Relaxed structures: NiIn2Te4

In NiIn2Te4, one Ni atom in 5 was replaced by Fe, Cu or Pt. All runs used one cell of 35 atoms, in which the atoms and the lattice relaxed.

NiIn2Te4 (I-4), relaxed in HSE06:
{"group": "I-4", "cell": {"a": 5.923, "c": 12.593}, "sites": [["In", "2b", 0, 0, 0.5], ["In", "2d", 0, 0.5, 0.75], ["Ni", "2a", 0, 0, 0], ["Te", "8g", 0.1931, 0.2537, 0.1277]]}

Fe substituting for Ni in NiIn2Te4 (I-4), 1 in 5, spin-polarized, relaxed in r2SCAN:
{"group": "I-4", "cell": {"a": 13.726, "c": 12.431}, "sites": [["Fe", "2a", 0, 0, 0], ["In", "2b", 0, 0, 0.5], ["In", "2c", 0, 0.5, 0.25], ["In", "8g", 0.098, 0.6948, 0.9967], ["In", "8g", 0.1054, 0.2041, 0.755], ["Ni", "8g", 0.1087, 0.7096, 0.4951], ["Te", "8g", 0.0343, 0.8501, 0.1282], ["Te", "8g", 0.039, 0.3321, 0.3757], ["Te", "8g", 0.0594, 0.842, 0.6297], ["Te", "8g", 0.0631, 0.3726, 0.8755], ["Te", "8g", 0.2276, 0.2471, 0.1353]]}

Fe substituting for Ni in NiIn2Te4 (I-4), 1 in 5, spin-polarized, relaxed in PBEsol:
{"group": "I-4", "cell": {"a": 13.34, "c": 12.039}, "sites": [["Fe", "2a", 0, 0, 0], ["In", "2b", 0, 0, 0.5], ["In", "2c", 0, 0.5, 0.25], ["In", "8g", 0.0984, 0.2021, 0.7482], ["In", "8g", 0.1007, 0.6981, 0.9949], ["Ni", "8g", 0.0994, 0.7014, 0.4991], ["Te", "8g", 0.025, 0.8537, 0.1315], ["Te", "8g", 0.0425, 0.3231, 0.3715], ["Te", "8g", 0.0611, 0.3791, 0.8704], ["Te", "8g", 0.079, 0.8415, 0.6294], ["Te", "8g", 0.2221, 0.2601, 0.1314]]}

Fe substituting for Ni in NiIn2Te4 (I-4), 1 in 5, spin-polarized, relaxed in HISS:
{"group": "I-4", "cell": {"a": 13.728, "c": 12.442}, "sites": [["Fe", "2a", 0, 0, 0], ["In", "2b", 0, 0, 0.5], ["In", "2c", 0, 0.5, 0.25], ["In", "8g", 0.0979, 0.6952, 0.9978], ["In", "8g", 0.1055, 0.204, 0.7542], ["Ni", "8g", 0.1076, 0.7077, 0.4964], ["Te", "8g", 0.0367, 0.8469, 0.1308], ["Te", "8g", 0.0424, 0.3349, 0.3738], ["Te", "8g", 0.0573, 0.8456, 0.6317], ["Te", "8g", 0.0589, 0.3692, 0.8734], ["Te", "8g", 0.2304, 0.2442, 0.1356]]}

Fe substituting for Ni in NiIn2Te4 (I-4), 1 in 5, spin-polarized, relaxed in HSE06:
{"group": "I-4", "cell": {"a": 13.772, "c": 12.5}, "sites": [["Fe", "2a", 0, 0, 0], ["In", "2b", 0, 0, 0.5], ["In", "2c", 0, 0.5, 0.25], ["In", "8g", 0.0978, 0.695, 0.9971], ["In", "8g", 0.1061, 0.2041, 0.7548], ["Ni", "8g", 0.1083, 0.7089, 0.4957], ["Te", "8g", 0.0358, 0.8477, 0.1298], ["Te", "8g", 0.0413, 0.334, 0.3745], ["Te", "8g", 0.0574, 0.8443, 0.6313], ["Te", "8g", 0.0607, 0.3706, 0.8742], ["Te", "8g", 0.2289, 0.2446, 0.1359]]}

Cu substituting for Ni in NiIn2Te4 (I-4), 1 in 5, relaxed in r2SCAN:
{"group": "I-4", "cell": {"a": 13.541, "c": 12.307}, "sites": [["Cu", "2a", 0, 0, 0], ["In", "2b", 0, 0, 0.5], ["In", "2c", 0, 0.5, 0.25], ["In", "8g", 0.0983, 0.6993, 0.0001], ["In", "8g", 0.1016, 0.2, 0.7515], ["Ni", "8g", 0.1016, 0.7014, 0.4991], ["Te", "8g", 0.0285, 0.8543, 0.1305], ["Te", "8g", 0.0397, 0.3288, 0.3748], ["Te", "8g", 0.0616, 0.3732, 0.8734], ["Te", "8g", 0.0705, 0.8396, 0.627], ["Te", "8g", 0.2283, 0.2572, 0.1266]]}

Cu substituting for Ni in NiIn2Te4 (I-4), 1 in 5, relaxed in PBEsol:
{"group": "I-4", "cell": {"a": 13.335, "c": 11.969}, "sites": [["Cu", "2a", 0, 0, 0], ["In", "2b", 0, 0, 0.5], ["In", "2c", 0, 0.5, 0.25], ["In", "8g", 0.0985, 0.6995, 0.9988], ["In", "8g", 0.1008, 0.2, 0.7509], ["Ni", "8g", 0.1008, 0.7011, 0.4988], ["Te", "8g", 0.0228, 0.8535, 0.1336], ["Te", "8g", 0.0416, 0.3227, 0.3714], ["Te", "8g", 0.0611, 0.3794, 0.8699], ["Te", "8g", 0.0775, 0.8406, 0.6301], ["Te", "8g", 0.222, 0.2573, 0.1301]]}

Cu substituting for Ni in NiIn2Te4 (I-4), 1 in 5, relaxed in HSE06:
{"group": "I-4", "cell": {"a": 13.337, "c": 12.727}, "sites": [["Cu", "2a", 0, 0, 0], ["In", "2b", 0, 0, 0.5], ["In", "2c", 0, 0.5, 0.25], ["In", "8g", 0.1055, 0.6999, 0.9984], ["In", "8g", 0.1128, 0.1984, 0.7504], ["Ni", "8g", 0.0992, 0.6968, 0.4912], ["Te", "8g", 0.0309, 0.8517, 0.1273], ["Te", "8g", 0.0445, 0.3207, 0.3667], ["Te", "8g", 0.054, 0.8311, 0.6207], ["Te", "8g", 0.062, 0.3645, 0.8759], ["Te", "8g", 0.2139, 0.2557, 0.1327]]}

Pt substituting for Ni in NiIn2Te4 (I-4), 1 in 5, relaxed in r2SCAN:
{"group": "I-4", "cell": {"a": 13.494, "c": 12.403}, "sites": [["In", "2b", 0, 0, 0.5], ["In", "2c", 0, 0.5, 0.25], ["In", "8g", 0.0987, 0.2029, 0.7463], ["In", "8g", 0.0993, 0.7015, 0.0042], ["Ni", "8g", 0.1013, 0.6988, 0.5], ["Pt", "2a", 0, 0, 0], ["Te", "8g", 0.0265, 0.8565, 0.1381], ["Te", "8g", 0.0387, 0.3281, 0.3735], ["Te", "8g", 0.0579, 0.3708, 0.8749], ["Te", "8g", 0.0733, 0.8399, 0.6248], ["Te", "8g", 0.2281, 0.2576, 0.1246]]}

Pt substituting for Ni in NiIn2Te4 (I-4), 1 in 5, relaxed in PBEsol:
{"group": "I-4", "cell": {"a": 13.297, "c": 12.058}, "sites": [["In", "2b", 0, 0, 0.5], ["In", "2c", 0, 0.5, 0.25], ["In", "8g", 0.0983, 0.2028, 0.7464], ["In", "8g", 0.0992, 0.7016, 0.0048], ["Ni", "8g", 0.1016, 0.6986, 0.5003], ["Pt", "2a", 0, 0, 0], ["Te", "8g", 0.0201, 0.8554, 0.1427], ["Te", "8g", 0.039, 0.3218, 0.3704], ["Te", "8g", 0.0567, 0.3772, 0.8717], ["Te", "8g", 0.0799, 0.8408, 0.6279], ["Te", "8g", 0.2223, 0.2568, 0.1277]]}

Pt substituting for Ni in NiIn2Te4 (I-4), 1 in 5, relaxed in HSE06:
{"group": "I-4", "cell": {"a": 13.307, "c": 12.748}, "sites": [["In", "2b", 0, 0, 0.5], ["In", "2c", 0, 0.5, 0.25], ["In", "8g", 0.0867, 0.2024, 0.7493], ["In", "8g", 0.0966, 0.693, 0.0058], ["Ni", "8g", 0.1069, 0.7032, 0.511], ["Pt", "2a", 0, 0, 0], ["Te", "8g", 0.0262, 0.3336, 0.3774], ["Te", "8g", 0.0293, 0.8552, 0.1346], ["Te", "8g", 0.0552, 0.3772, 0.8686], ["Te", "8g", 0.0882, 0.8495, 0.6342], ["Te", "8g", 0.2395, 0.7461, 0.3795]]}
